Relaxed point defects in WS2 (P63/mmc)

Each is one defect in a periodic cell, named by the atoms that it adds and removes. Nearby atoms may have rearranged, and its site needn't be the most stable one. Unless it was free, the lattice is the bulk crystal's, which may come from another functional.

One interstitial H atom (HS36W18, charge -1), loosely relaxed in HSE06:
55
Lattice="9.5099 0 0 4.7549 8.2358 0 0 0 12.4916" pbc="T T T"
S 1.613 0.888 1.61
S 4.784 0.89 1.607
S 7.953 0.89 1.606
S 3.204 3.64 1.611
S 6.369 3.634 1.605
S 9.542 3.633 1.604
S 4.786 6.381 1.607
S 7.954 6.382 1.606
S 11.123 6.382 1.605
W 3.196 1.802 3.148
W 6.364 1.801 3.148
W 9.535 1.802 3.148
W 7.951 4.545 3.146
W 11.12 4.547 3.147
W 9.535 7.292 3.148
W 12.705 7.29 3.147
W 4.784 4.548 3.15
W 6.366 7.291 3.151
S 1.614 0.891 4.689
S 4.784 0.891 4.691
S 7.954 0.889 4.688
S 3.2 3.637 4.689
S 6.372 3.634 4.688
S 9.54 3.635 4.688
S 4.784 6.382 4.691
S 7.955 6.378 4.688
S 11.125 6.38 4.688
S 3.166 1.837 7.85
S 6.388 1.845 7.793
S 9.547 1.821 7.849
S 7.946 4.571 7.836
S 9.54 7.274 7.797
S 12.709 7.304 7.834
S 11.129 4.548 7.852
S 4.771 4.572 7.861
S 6.366 7.329 7.864
W 4.799 0.893 9.255
W 1.616 0.946 9.43
W 7.935 0.912 9.361
W 3.18 3.64 9.428
W 6.373 3.649 9.373
W 9.525 3.658 9.383
W 4.781 6.413 9.39
W 7.968 6.405 9.375
W 11.115 6.4 9.36
S 6.305 1.804 10.887
S 9.486 1.829 10.922
S 4.794 4.575 10.926
S 7.939 4.572 10.916
S 11.093 4.585 10.932
S 6.37 7.307 10.928
S 12.685 7.32 10.91
S 9.53 7.368 10.884
S 3.019 1.935 11.13
H 2.032 2.519 11.968

One interstitial Al atom (AlS36W18, charge +1), relaxed in r2SCAN+rVV10:
55
Lattice="9.5099 0 0 4.7549 8.2358 0 0 0 12.4916" pbc="T T T"
S 1.597 0.915 1.625
S 4.754 0.912 1.621
S 7.913 0.909 1.619
S 6.325 3.649 1.62
S 3.175 3.653 1.622
S 9.504 3.659 1.616
S 4.748 6.394 1.612
S 7.924 6.392 1.617
S 11.083 6.392 1.62
W 3.184 1.83 3.198
W 6.319 1.828 3.198
W 9.503 1.826 3.182
W 4.75 4.554 3.203
W 7.909 4.558 3.177
W 11.09 4.555 3.177
W 6.338 7.307 3.182
W 9.497 7.312 3.178
W 12.664 7.306 3.184
S 1.585 0.91 4.738
S 7.922 0.908 4.74
S 9.503 3.655 4.737
S 4.752 6.402 4.742
S 7.922 6.392 4.739
S 11.084 6.392 4.739
S 4.754 0.9 4.755
S 3.167 3.657 4.757
S 6.331 3.651 4.753
S 3.18 1.844 7.746
S 6.343 1.844 7.745
S 9.512 1.834 7.743
S 4.761 4.582 7.748
S 7.933 4.585 7.732
S 11.097 4.578 7.728
S 6.342 7.327 7.745
S 9.51 7.336 7.73
S 12.68 7.325 7.747
W 1.6 0.93 9.301
W 4.768 0.924 9.306
W 7.926 0.929 9.302
W 3.174 3.681 9.308
W 6.355 3.678 9.308
W 9.515 3.682 9.282
W 4.761 6.41 9.302
W 7.945 6.408 9.286
W 11.08 6.405 9.286
S 3.182 1.844 10.865
S 6.34 1.844 10.868
S 9.517 1.84 10.873
S 4.76 4.576 10.87
S 7.939 4.587 10.865
S 11.088 4.583 10.863
S 6.352 7.328 10.866
S 9.511 7.324 10.864
S 12.667 7.321 10.859
Al 14.261 8.232 12.49

One interstitial Al atom (AlS76W38, charge +3), relaxed in r2SCAN+rVV10:
115
Lattice="-11.0948 -8.2358 0 -12.6798 5.4905 0 -6.3399 0 -12.4916" pbc="T T T"
S -15.869 -7.334 -10.927
S -23.785 -4.578 -10.93
S -20.618 -4.569 -10.932
S -17.436 -4.573 -10.927
S -14.256 -4.567 -10.93
S -25.348 -1.834 -10.932
S -22.193 -1.837 -10.932
S -19.023 -1.844 -10.93
S -15.849 -1.842 -10.927
S -12.681 -1.829 -10.927
S -9.521 -1.839 -10.928
S -23.772 0.913 -10.93
S -20.613 0.894 -10.934
S -17.432 0.891 -10.933
S -14.276 0.908 -10.927
S -11.117 0.912 -10.932
S -7.911 0.9 -10.931
S -15.848 3.65 -10.928
S -19.024 3.674 -10.933
W -14.244 -6.398 -9.375
W -25.366 -3.661 -9.367
W -22.198 -3.663 -9.37
W -19.025 -3.671 -9.367
W -15.848 -3.671 -9.365
W -12.675 -3.66 -9.369
W -23.772 -0.919 -9.37
W -20.609 -0.927 -9.371
W -17.437 -0.93 -9.369
W -14.268 -0.921 -9.366
W -11.096 -0.914 -9.366
W -7.941 -0.929 -9.352
W -22.186 1.824 -9.368
W -19.022 1.799 -9.377
W -15.86 1.822 -9.366
W -12.691 1.828 -9.368
W -9.535 1.837 -9.376
W -17.425 4.561 -9.351
W -17.438 -6.395 -9.349
S -15.84 -7.319 -7.81
S -20.617 -4.585 -7.807
S -17.438 -4.575 -7.796
S -14.256 -4.584 -7.805
S -11.092 -4.58 -7.806
S -25.36 -1.827 -7.805
S -22.192 -1.836 -7.805
S -19.025 -1.84 -7.805
S -15.851 -1.839 -7.804
S -12.68 -1.832 -7.805
S -9.518 -1.838 -7.798
S -20.599 0.904 -7.807
S -17.447 0.901 -7.806
S -14.273 0.909 -7.804
S -11.102 0.92 -7.806
S -7.942 0.916 -7.811
S -19.023 3.638 -7.811
S -15.849 3.651 -7.797
S -12.687 3.658 -7.805
S -17.427 -6.404 -4.688
S -14.265 -6.396 -4.695
S -11.09 -6.384 -4.681
S -22.172 -3.662 -4.681
S -19.012 -3.666 -4.686
S -15.841 -3.655 -4.688
S -12.667 -3.646 -4.686
S -9.515 -3.649 -4.685
S -20.596 -0.908 -4.694
S -17.434 -0.914 -4.688
S -14.263 -0.906 -4.688
S -11.089 -0.905 -4.687
S -7.922 -0.909 -4.687
S -4.753 -0.919 -4.687
S -19.022 1.834 -4.686
S -15.858 1.838 -4.687
S -12.676 1.829 -4.696
S -9.497 1.84 -4.685
S -14.274 4.574 -4.683
W -12.689 -7.307 -3.141
W -20.578 -4.582 -3.116
W -17.422 -4.574 -3.124
W -14.254 -4.568 -3.127
W -7.928 -4.57 -3.124
W -11.092 -4.544 -3.115
W -22.173 -1.817 -3.141
W -19.018 -1.832 -3.126
W -15.846 -1.824 -3.127
W -12.677 -1.815 -3.124
W -9.505 -1.819 -3.122
W -6.342 -1.827 -3.123
W -17.438 0.915 -3.124
W -14.266 0.925 -3.128
W -11.088 0.926 -3.125
W -7.916 0.917 -3.122
W -4.748 0.916 -3.125
W -12.677 3.65 -3.143
W -15.869 3.653 -3.117
S -14.266 -6.395 -1.565
S -11.091 -6.42 -1.56
S -18.996 -3.658 -1.56
S -15.838 -3.654 -1.565
S -6.342 -3.658 -1.562
S -22.203 -3.647 -1.562
S -12.682 -3.637 -1.56
S -9.5 -3.64 -1.559
S -20.593 -0.907 -1.565
S -17.433 -0.916 -1.565
S -14.265 -0.904 -1.565
S -11.091 -0.902 -1.562
S -7.92 -0.909 -1.561
S -4.766 -0.912 -1.56
S -15.858 1.822 -1.562
S -12.678 1.828 -1.566
S -9.496 1.824 -1.56
S -6.329 1.832 -1.562
S -14.245 4.588 -1.563
Al -23.765 -2.74 -0.002

One interstitial Al atom (AlS76W38, charge +2, atomic moments summing to 0.8 μB), relaxed in r2SCAN+rVV10:
115
Lattice="-11.0948 -8.2358 0 -12.6798 5.4905 0 -6.3399 0 -12.4916" pbc="T T T"
S -15.855 -7.327 -10.925
S -23.781 -4.575 -10.923
S -20.615 -4.573 -10.923
S -17.434 -4.573 -10.92
S -14.253 -4.571 -10.923
S -25.349 -1.829 -10.923
S -22.189 -1.834 -10.926
S -19.02 -1.843 -10.922
S -15.846 -1.841 -10.922
S -12.677 -1.829 -10.923
S -9.516 -1.836 -10.921
S -23.767 0.915 -10.923
S -20.605 0.899 -10.924
S -17.433 0.896 -10.924
S -14.272 0.911 -10.923
S -11.108 0.917 -10.923
S -7.92 0.909 -10.923
S -19.021 3.663 -10.925
S -15.846 3.653 -10.921
W -17.436 -6.397 -9.35
W -14.245 -6.398 -9.356
W -25.363 -3.66 -9.362
W -22.194 -3.661 -9.363
W -19.024 -3.67 -9.361
W -15.844 -3.67 -9.36
W -12.675 -3.66 -9.363
W -23.77 -0.919 -9.363
W -20.607 -0.925 -9.363
W -17.433 -0.927 -9.363
W -14.265 -0.92 -9.363
W -11.095 -0.913 -9.361
W -7.937 -0.926 -9.35
W -22.184 1.825 -9.362
W -19.019 1.802 -9.357
W -15.857 1.822 -9.361
W -12.688 1.828 -9.363
W -9.531 1.837 -9.357
W -17.425 4.563 -9.351
S -15.84 -7.32 -7.802
S -20.616 -4.579 -7.797
S -17.434 -4.577 -7.794
S -14.251 -4.577 -7.797
S -11.088 -4.577 -7.802
S -25.353 -1.825 -7.798
S -22.189 -1.834 -7.801
S -19.019 -1.841 -7.802
S -15.846 -1.839 -7.802
S -12.677 -1.829 -7.802
S -9.513 -1.834 -7.795
S -20.599 0.903 -7.799
S -17.439 0.899 -7.798
S -14.27 0.911 -7.802
S -11.103 0.921 -7.798
S -7.935 0.917 -7.802
S -19.02 3.645 -7.802
S -15.848 3.654 -7.795
S -12.686 3.66 -7.803
S -17.429 -6.407 -4.688
S -14.266 -6.4 -4.696
S -11.094 -6.392 -4.689
S -22.179 -3.663 -4.689
S -19.011 -3.667 -4.693
S -15.844 -3.657 -4.689
S -12.675 -3.646 -4.693
S -9.515 -3.649 -4.692
S -20.601 -0.912 -4.696
S -17.438 -0.917 -4.689
S -14.268 -0.908 -4.689
S -11.095 -0.906 -4.689
S -7.925 -0.912 -4.69
S -4.761 -0.921 -4.693
S -19.027 1.83 -4.689
S -15.863 1.831 -4.694
S -12.681 1.83 -4.697
S -9.499 1.833 -4.694
S -14.274 4.574 -4.689
W -12.689 -7.31 -3.139
W -20.583 -4.584 -3.135
W -17.427 -4.574 -3.128
W -14.258 -4.568 -3.13
W -7.931 -4.571 -3.129
W -11.095 -4.548 -3.134
W -22.177 -1.82 -3.141
W -19.019 -1.834 -3.13
W -15.849 -1.827 -3.129
W -12.682 -1.819 -3.128
W -9.508 -1.821 -3.128
W -6.344 -1.828 -3.128
W -17.44 0.914 -3.128
W -14.27 0.923 -3.131
W -11.09 0.924 -3.131
W -7.92 0.914 -3.128
W -4.751 0.913 -3.129
W -15.869 3.652 -3.135
W -12.679 3.651 -3.141
S -14.269 -6.399 -1.57
S -11.093 -6.41 -1.566
S -22.194 -3.655 -1.568
S -19.006 -3.664 -1.568
S -15.843 -3.658 -1.568
S -6.347 -3.661 -1.568
S -12.682 -3.643 -1.567
S -9.509 -3.645 -1.567
S -20.598 -0.91 -1.57
S -17.438 -0.918 -1.568
S -14.269 -0.906 -1.569
S -11.095 -0.904 -1.569
S -7.925 -0.913 -1.565
S -4.765 -0.917 -1.568
S -15.861 1.825 -1.568
S -12.681 1.827 -1.572
S -9.5 1.826 -1.568
S -6.333 1.828 -1.568
S -14.259 4.58 -1.566
Al 0.001 0 0

One interstitial Al atom (AlS36W18, charge +3), relaxed in HSE06:
55
Lattice="9.5099 0 0 4.7549 8.2358 0 0 0 12.4916" pbc="T T T"
Al 0.015 0.01 0.043
S 1.553 0.895 1.643
S 4.751 0.903 1.623
S 7.949 0.898 1.632
S 3.16 3.659 1.622
S 6.344 3.66 1.618
S 9.505 3.662 1.639
S 4.754 6.431 1.629
S 7.926 6.396 1.639
S 11.085 6.397 1.639
W 3.177 1.828 3.153
W 6.317 1.825 3.154
W 9.499 1.836 3.196
W 4.744 4.552 3.153
W 7.913 4.564 3.178
W 11.09 4.564 3.176
W 6.343 7.301 3.194
W 9.502 7.314 3.176
W 12.662 7.306 3.189
S 1.596 0.917 4.711
S 4.752 0.926 4.708
S 7.905 0.916 4.712
S 3.181 3.647 4.707
S 6.321 3.646 4.708
S 9.506 3.662 4.727
S 4.749 6.382 4.711
S 7.928 6.396 4.726
S 11.088 6.398 4.722
S 3.181 1.841 7.859
S 6.341 1.842 7.856
S 9.519 1.856 7.871
S 4.762 4.576 7.856
S 7.948 4.593 7.874
S 11.088 4.592 7.874
S 6.364 7.322 7.87
S 9.517 7.312 7.874
S 12.673 7.321 7.871
W 1.607 0.933 9.392
W 4.766 0.924 9.406
W 7.925 0.936 9.387
W 3.178 3.674 9.405
W 6.356 3.674 9.404
W 9.525 3.687 9.429
W 4.768 6.402 9.386
W 7.952 6.413 9.428
W 11.093 6.411 9.428
S 3.183 1.841 10.943
S 6.342 1.842 10.942
S 4.763 4.576 10.942
S 6.318 7.339 10.949
S 12.716 7.344 10.942
S 9.513 1.807 10.951
S 7.925 4.579 10.964
S 11.109 4.58 10.96
S 9.518 7.336 10.959

One interstitial Al atom (AlS36W18, charge +1), relaxed in HSE06:
55
Lattice="9.5099 0 0 4.7549 8.2358 0 0 0 12.4916" pbc="T T T"
S 1.596 0.914 1.645
S 4.753 0.911 1.642
S 7.911 0.907 1.638
S 6.325 3.648 1.64
S 3.175 3.651 1.643
S 9.503 3.659 1.637
S 4.746 6.393 1.631
S 7.924 6.391 1.638
S 11.081 6.39 1.641
W 3.181 1.828 3.197
W 6.319 1.827 3.197
W 9.501 1.823 3.178
W 4.749 4.552 3.2
W 7.908 4.557 3.177
W 11.088 4.554 3.177
W 6.335 7.306 3.178
W 9.495 7.311 3.178
W 12.665 7.305 3.179
S 1.583 0.909 4.716
S 4.753 0.899 4.733
S 7.921 0.907 4.718
S 6.329 3.649 4.732
S 3.167 3.656 4.734
S 9.502 3.652 4.715
S 4.751 6.4 4.72
S 7.919 6.392 4.717
S 11.084 6.391 4.716
S 3.18 1.845 7.769
S 6.345 1.844 7.768
S 9.514 1.835 7.765
S 4.762 4.584 7.77
S 7.935 4.586 7.753
S 11.098 4.58 7.751
S 6.343 7.329 7.767
S 9.511 7.336 7.752
S 12.681 7.327 7.769
W 1.6 0.93 9.306
W 4.769 0.925 9.307
W 7.929 0.93 9.307
W 3.176 3.682 9.308
W 6.357 3.679 9.309
W 9.516 3.683 9.285
W 4.764 6.413 9.307
W 7.946 6.409 9.288
W 11.083 6.407 9.288
S 3.183 1.845 10.844
S 6.34 1.845 10.847
S 4.762 4.577 10.848
S 7.94 4.588 10.845
S 11.089 4.584 10.842
S 6.354 7.329 10.847
S 9.512 7.324 10.843
S 12.668 7.322 10.839
S 9.518 1.842 10.854
Al 14.262 8.233 12.489

One interstitial Cu atom (CuS76W38, charge +1), relaxed in r2SCAN+rVV10:
115
Lattice="-11.0948 -8.2358 0 -12.6798 5.4905 0 -6.3399 0 -12.4916" pbc="T T T"
Cu -26.958 -0.92 -12.055
S -15.93 -7.368 -10.896
S -23.772 -4.589 -10.89
S -20.61 -4.574 -10.892
S -17.445 -4.57 -10.894
S -14.264 -4.488 -10.897
S -25.284 -1.876 -10.897
S -22.179 -1.829 -10.89
S -19.021 -1.828 -10.892
S -15.856 -1.823 -10.89
S -12.67 -1.822 -10.89
S -9.505 -1.827 -10.891
S -23.764 0.921 -10.894
S -20.602 0.914 -10.892
S -17.436 0.912 -10.892
S -14.264 0.908 -10.892
S -11.095 0.914 -10.892
S -7.937 0.919 -10.889
S -19.023 3.649 -10.89
S -15.85 3.647 -10.894
W -17.451 -6.392 -9.325
W -14.264 -6.407 -9.343
W -25.363 -3.683 -9.325
W -22.192 -3.66 -9.329
W -19.023 -3.658 -9.331
W -15.868 -3.654 -9.325
W -12.659 -3.653 -9.325
W -23.758 -0.903 -9.325
W -20.601 -0.914 -9.328
W -17.436 -0.914 -9.329
W -14.263 -0.919 -9.329
W -11.09 -0.912 -9.327
W -7.922 -0.914 -9.329
W -22.184 1.832 -9.331
W -19.019 1.826 -9.328
W -15.849 1.824 -9.331
W -12.679 1.824 -9.328
W -9.515 1.832 -9.328
W -17.431 4.553 -9.324
S -15.844 -7.318 -7.783
S -20.608 -4.573 -7.768
S -17.441 -4.571 -7.761
S -14.264 -4.584 -7.784
S -11.087 -4.572 -7.761
S -25.366 -1.828 -7.784
S -22.186 -1.83 -7.765
S -19.02 -1.83 -7.767
S -15.851 -1.829 -7.765
S -12.675 -1.828 -7.764
S -9.505 -1.828 -7.768
S -20.603 0.915 -7.766
S -17.434 0.913 -7.766
S -14.265 0.909 -7.767
S -11.095 0.915 -7.764
S -7.93 0.917 -7.764
S -15.849 3.65 -7.76
S -19.02 3.656 -7.764
S -12.68 3.654 -7.765
S -17.433 -6.409 -4.697
S -14.27 -6.404 -4.697
S -11.115 -6.402 -4.719
S -22.198 -3.677 -4.719
S -19.014 -3.677 -4.718
S -15.846 -3.662 -4.698
S -12.685 -3.656 -4.698
S -9.522 -3.644 -4.718
S -20.605 -0.914 -4.717
S -17.417 -0.912 -4.718
S -14.261 -0.914 -4.697
S -11.098 -0.91 -4.697
S -7.926 -0.909 -4.698
S -4.754 -0.91 -4.697
S -19.009 1.846 -4.718
S -15.846 1.833 -4.698
S -12.684 1.826 -4.697
S -9.512 1.826 -4.698
S -14.271 4.574 -4.699
W -7.926 -4.544 -3.175
W -22.217 -1.845 -3.175
W -18.994 -1.845 -3.174
W -12.685 -7.32 -3.14
W -20.606 -4.573 -3.148
W -17.434 -4.578 -3.14
W -14.265 -4.576 -3.134
W -11.095 -4.575 -3.148
W -15.846 -1.83 -3.14
W -12.679 -1.829 -3.133
W -9.513 -1.826 -3.14
W -6.339 -1.826 -3.139
W -17.437 0.915 -3.148
W -14.267 0.914 -3.133
W -11.097 0.917 -3.133
W -7.926 0.917 -3.134
W -4.756 0.916 -3.132
W -15.852 3.661 -3.134
W -12.683 3.657 -3.14
S -20.606 -0.914 -1.688
S -14.264 -6.405 -1.572
S -11.093 -6.408 -1.591
S -22.192 -3.656 -1.591
S -19.019 -3.656 -1.59
S -15.85 -3.66 -1.575
S -12.674 -3.663 -1.577
S -9.507 -3.66 -1.59
S -6.344 -3.66 -1.59
S -17.437 -0.917 -1.59
S -14.265 -0.916 -1.572
S -11.094 -0.912 -1.572
S -7.926 -0.913 -1.575
S -4.757 -0.914 -1.572
S -15.856 1.828 -1.576
S -12.683 1.832 -1.572
S -9.511 1.838 -1.577
S -6.341 1.832 -1.572
S -14.266 4.576 -1.576

One interstitial Cu atom (CuS76W38, atomic moments summing to 0.8 μB), relaxed in r2SCAN+rVV10:
115
Lattice="-11.0948 -8.2358 0 -12.6798 5.4905 0 -6.3399 0 -12.4916" pbc="T T T"
Cu -6.354 -0.006 -12.489
S -15.86 -7.329 -10.901
S -23.781 -4.574 -10.917
S -20.608 -4.583 -10.913
S -17.436 -4.587 -10.908
S -14.262 -4.582 -10.916
S -25.363 -1.828 -10.913
S -22.191 -1.832 -10.923
S -19.02 -1.841 -10.917
S -15.849 -1.84 -10.919
S -12.676 -1.831 -10.92
S -9.503 -1.828 -10.909
S -23.769 0.915 -10.917
S -20.6 0.911 -10.914
S -17.44 0.911 -10.914
S -14.271 0.915 -10.92
S -11.094 0.916 -10.915
S -7.916 0.906 -10.898
S -19.021 3.671 -10.9
S -15.858 3.661 -10.909
W -25.364 -3.66 -9.354
W -22.193 -3.66 -9.358
W -19.023 -3.669 -9.353
W -15.846 -3.668 -9.354
W -12.679 -3.662 -9.358
W -23.772 -0.918 -9.358
W -20.608 -0.922 -9.359
W -17.434 -0.922 -9.359
W -14.266 -0.918 -9.362
W -11.094 -0.914 -9.354
W -22.186 1.826 -9.354
W -15.855 1.825 -9.354
W -12.684 1.827 -9.359
W -17.437 -6.405 -9.329
W -14.257 -6.402 -9.338
W -7.93 -0.92 -9.328
W -19.021 1.818 -9.339
W -9.52 1.83 -9.339
W -17.434 4.569 -9.329
S -15.844 -7.32 -7.775
S -20.613 -4.574 -7.788
S -17.435 -4.569 -7.785
S -14.257 -4.572 -7.788
S -11.092 -4.577 -7.798
S -25.352 -1.83 -7.79
S -22.19 -1.833 -7.796
S -19.019 -1.836 -7.799
S -15.847 -1.834 -7.8
S -12.68 -1.831 -7.799
S -9.52 -1.838 -7.785
S -20.606 0.903 -7.791
S -17.434 0.902 -7.791
S -14.267 0.911 -7.8
S -11.105 0.915 -7.79
S -7.933 0.917 -7.773
S -19.022 3.649 -7.772
S -15.842 3.651 -7.785
S -12.683 3.659 -7.799
S -17.433 -6.404 -4.691
S -14.273 -6.396 -4.707
S -11.093 -6.394 -4.719
S -22.182 -3.662 -4.718
S -19.01 -3.66 -4.701
S -15.848 -3.656 -4.691
S -12.681 -3.647 -4.7
S -9.509 -3.648 -4.7
S -20.594 -0.908 -4.707
S -17.434 -0.915 -4.692
S -14.268 -0.912 -4.691
S -11.096 -0.91 -4.692
S -7.925 -0.912 -4.694
S -4.764 -0.916 -4.702
S -19.023 1.832 -4.693
S -15.859 1.826 -4.704
S -12.68 1.823 -4.706
S -9.502 1.829 -4.702
S -14.271 4.574 -4.717
W -12.681 -7.314 -3.163
W -20.596 -4.575 -3.152
W -11.094 -4.564 -3.152
W -22.185 -1.825 -3.163
W -15.859 3.657 -3.154
W -12.678 3.66 -3.163
W -17.431 -4.573 -3.132
W -14.26 -4.57 -3.137
W -7.929 -4.572 -3.138
W -19.021 -1.831 -3.137
W -15.849 -1.827 -3.129
W -12.681 -1.823 -3.132
W -9.507 -1.823 -3.132
W -6.343 -1.827 -3.133
W -17.436 0.917 -3.133
W -14.269 0.923 -3.137
W -11.092 0.923 -3.138
W -7.922 0.914 -3.133
W -4.751 0.915 -3.138
S -14.256 -6.407 -1.582
S -11.093 -6.416 -1.592
S -22.2 -3.651 -1.593
S -19.021 -3.661 -1.576
S -15.844 -3.66 -1.571
S -12.675 -3.656 -1.577
S -9.514 -3.657 -1.577
S -6.346 -3.66 -1.574
S -20.612 -0.917 -1.582
S -17.439 -0.914 -1.571
S -14.266 -0.905 -1.572
S -11.095 -0.905 -1.574
S -7.924 -0.913 -1.568
S -4.752 -0.917 -1.579
S -15.853 1.837 -1.576
S -12.68 1.842 -1.583
S -9.507 1.838 -1.578
S -6.334 1.829 -1.574
S -14.255 4.584 -1.593

One interstitial Cu atom (CuS36W18, atomic moments summing to 0.9 μB), loosely relaxed in HSE06:
55
Lattice="9.5099 0 0 4.7549 8.2358 0 0 0 12.4916" pbc="T T T"
Cu 3.153 1.801 0.411
S 7.919 0.918 1.647
S 6.341 3.652 1.638
S 9.501 3.653 1.634
S 3.169 3.754 1.609
S 4.75 6.401 1.64
S 7.92 6.376 1.632
S 11.09 6.398 1.644
S 1.525 0.864 1.653
S 4.804 0.867 1.651
W 6.338 1.834 3.19
W 9.491 1.836 3.189
W 3.162 1.896 3.179
W 4.755 4.573 3.184
W 7.917 4.562 3.179
W 11.085 4.566 3.183
W 6.34 7.258 3.191
W 9.486 7.266 3.19
W 12.671 7.313 3.181
S 1.602 0.905 4.703
S 4.729 0.908 4.706
S 7.92 0.912 4.726
S 3.17 3.677 4.734
S 6.34 3.657 4.727
S 9.502 3.657 4.729
S 4.746 6.398 4.73
S 7.92 6.376 4.735
S 11.094 6.395 4.724
S 3.173 1.836 7.766
S 6.36 1.84 7.772
S 9.502 1.84 7.773
S 4.768 4.591 7.772
S 7.93 4.582 7.788
S 11.091 4.591 7.771
S 6.342 7.315 7.771
S 9.517 7.316 7.772
S 12.684 7.327 7.787
W 1.576 0.913 9.297
W 4.782 0.916 9.296
W 7.935 0.923 9.325
W 3.177 3.691 9.295
W 6.347 3.671 9.322
W 9.522 3.67 9.322
W 4.765 6.418 9.324
W 7.934 6.419 9.321
W 11.103 6.415 9.323
S 3.175 1.837 10.767
S 6.343 1.834 10.86
S 9.518 1.834 10.861
S 4.755 4.582 10.86
S 7.931 4.582 10.863
S 11.104 4.582 10.861
S 6.345 7.331 10.86
S 9.515 7.333 10.86
S 12.685 7.326 10.868

One interstitial Cu atom (CuS36W18, charge -1), relaxed in HSE06:
55
Lattice="9.5099 0 0 4.7549 8.2358 0 0 0 12.4916" pbc="T T T"
Cu 14.247 8.223 0.009
S 1.571 0.901 1.623
S 4.754 0.915 1.625
S 7.939 0.894 1.622
S 6.32 3.646 1.634
S 3.18 3.651 1.629
S 9.503 3.652 1.629
S 4.747 6.428 1.613
S 7.918 6.394 1.633
S 11.084 6.393 1.636
W 3.175 1.823 3.185
W 6.33 1.815 3.189
W 9.503 1.819 3.176
W 11.094 4.545 3.168
W 4.746 4.578 3.193
W 7.907 4.553 3.169
W 6.33 7.314 3.178
W 9.491 7.324 3.171
W 12.673 7.313 3.181
S 1.582 0.912 4.72
S 4.752 0.908 4.722
S 7.925 0.908 4.725
S 6.322 3.649 4.717
S 3.176 3.654 4.722
S 9.504 3.656 4.708
S 4.752 6.41 4.728
S 7.923 6.39 4.711
S 11.076 6.388 4.708
S 3.189 1.849 7.777
S 6.342 1.847 7.773
S 9.513 1.826 7.756
S 4.761 4.58 7.776
S 7.943 4.587 7.768
S 11.088 4.582 7.763
S 6.34 7.328 7.76
S 9.512 7.329 7.762
S 12.683 7.324 7.764
W 1.592 0.923 9.304
W 4.775 0.912 9.314
W 7.936 0.923 9.306
W 3.171 3.691 9.317
W 6.357 3.682 9.316
W 9.519 3.657 9.293
W 4.762 6.417 9.307
W 7.934 6.422 9.297
W 11.089 6.413 9.3
S 3.181 1.843 10.848
S 6.348 1.842 10.852
S 9.519 1.805 10.872
S 4.762 4.585 10.856
S 7.944 4.59 10.851
S 11.085 4.585 10.856
S 6.327 7.344 10.862
S 9.51 7.321 10.859
S 12.692 7.335 10.858

One interstitial N atom (NS36W18, charge -3), loosely relaxed in r2SCAN+rVV10:
55
Lattice="9.5099 0 0 4.7549 8.2358 0 0 0 12.4916" pbc="T T T"
N 4.69 7.873 0.063
S 4.72 6.831 1.258
S 1.593 1.073 1.616
S 4.743 1.05 1.623
S 7.886 1.072 1.628
S 3.206 3.825 1.638
S 6.286 3.82 1.644
S 9.502 3.787 1.613
S 7.897 6.516 1.587
S 11.094 6.52 1.595
W 6.254 7.427 3.121
W 9.488 7.436 3.147
W 12.714 7.426 3.138
W 3.16 1.958 3.191
W 6.311 1.962 3.2
W 9.494 1.954 3.171
W 7.903 4.681 3.174
W 11.09 4.685 3.171
W 4.754 4.716 3.274
S 1.563 1.015 4.717
S 4.737 1.013 4.734
S 7.919 1.021 4.722
S 9.504 3.785 4.732
S 7.897 6.534 4.696
S 11.081 6.531 4.705
S 3.152 3.778 4.759
S 6.352 3.78 4.767
S 4.746 6.559 4.753
S 9.524 7.209 7.734
S 12.704 7.209 7.743
S 3.184 1.71 7.774
S 6.359 1.705 7.78
S 9.52 1.69 7.772
S 4.769 4.45 7.767
S 7.938 4.444 7.754
S 11.107 4.444 7.753
S 6.345 7.205 7.751
W 1.599 0.785 9.336
W 4.774 0.782 9.325
W 7.95 0.773 9.346
W 3.188 3.55 9.326
W 6.36 3.548 9.33
W 9.525 3.532 9.31
W 4.768 6.292 9.319
W 7.947 6.29 9.286
W 11.116 6.298 9.279
S 3.188 1.707 10.888
S 6.352 1.705 10.892
S 9.529 1.701 10.899
S 4.768 4.459 10.888
S 7.947 4.465 10.873
S 11.102 4.469 10.869
S 6.363 7.181 10.878
S 9.528 7.186 10.875
S 12.701 7.182 10.907

One interstitial N atom (NS36W18, charge -1), loosely relaxed in r2SCAN+rVV10:
55
Lattice="9.5099 0 0 4.7549 8.2358 0 0 0 12.4916" pbc="T T T"
S 1.578 0.887 1.478
S 4.745 0.884 1.479
S 7.913 0.887 1.479
S 3.163 3.636 1.482
S 6.325 3.635 1.483
S 9.5 3.636 1.476
S 4.744 6.375 1.484
S 7.918 6.381 1.478
S 11.08 6.381 1.48
W 3.161 1.799 3.034
W 6.322 1.797 3.035
W 9.496 1.799 3.041
W 4.74 4.543 3.046
W 11.08 4.549 3.032
W 7.911 4.551 3.031
W 6.332 7.285 3.033
W 9.495 7.289 3.045
W 12.661 7.286 3.035
S 1.599 0.872 4.572
S 4.745 0.887 4.607
S 7.896 0.875 4.576
S 3.155 3.63 4.606
S 6.335 3.628 4.605
S 9.5 3.664 4.571
S 4.744 6.382 4.604
S 7.912 6.376 4.605
S 11.084 6.378 4.606
S 9.535 1.871 6.759
S 3.119 1.841 7.912
S 6.402 1.841 7.91
S 4.765 4.602 7.892
S 7.974 4.557 7.913
S 11.061 4.556 7.913
S 9.514 7.342 7.892
S 6.331 7.4 7.913
S 12.705 7.397 7.91
N 9.52 1.856 8.441
W 4.765 0.947 9.451
W 1.565 0.959 9.539
W 7.966 0.958 9.531
W 9.52 3.648 9.538
W 3.175 3.683 9.451
W 6.362 3.681 9.453
W 4.767 6.445 9.455
W 7.927 6.428 9.456
W 11.112 6.429 9.451
S 3.199 1.862 11.031
S 6.327 1.855 11.028
S 4.765 4.599 11.002
S 7.921 4.61 11.031
S 11.12 4.61 11.029
S 6.354 7.328 11.033
S 9.517 7.342 10.996
S 12.679 7.326 11.029
S 9.514 1.849 11.144
